Relaxed surfaces of C2CdBr2 (R-3m)

Miller indices refer to the conventional cell with roughly a = 4.2 Å, c = 65.8 Å. A slab's termination, or an adsorbate's site, needn't be the most stable one. Unless it was free, the lattice is the bulk crystal's, which may come from another functional.

A (0001) slab (6 Br, 6 C and 3 Cd atoms), relaxed in r2SCAN+D4 with the first 5 atoms held:
15
Lattice="4.2023 0 0 -2.1011 3.6393 0 0 0 32.9005" pbc="T T F"
Cd 0 0 12.107
Br 2.101 1.213 13.566
Br 0 0 16.715
Cd 2.101 1.213 18.177
Br 0 2.426 19.638
C 1.401 0 7.19
C 2.802 0 7.19
C -0.7 1.213 7.19
C 0.7 1.213 7.19
C -1.401 2.426 7.19
C 1.401 2.426 7.19
Br 0 2.426 10.643
Br 2.101 1.213 22.788
Cd 0 2.426 24.246
Br 0 0 25.71

A (0001) slab (6 Br, 6 C and 3 Cd atoms), relaxed in r2SCAN+D4 with the first 9 atoms held:
15
Lattice="4.2023 0 0 -2.1011 3.6393 0 0 0 33.204" pbc="T T F"
Br 2.101 1.213 13.263
Cd 0 2.426 14.721
Br 0 0 16.185
C 1.401 0 19.638
C 2.801 0 19.638
C -0.7 1.213 19.638
C 0.7 1.213 19.638
C -1.401 2.426 19.638
C 1.401 2.426 19.638
Br 0 0 7.168
Cd 2.101 1.213 8.639
Br 0 2.426 10.101
Br 2.101 1.213 23.096
Cd 0 2.426 24.557
Br 0 0 26.029
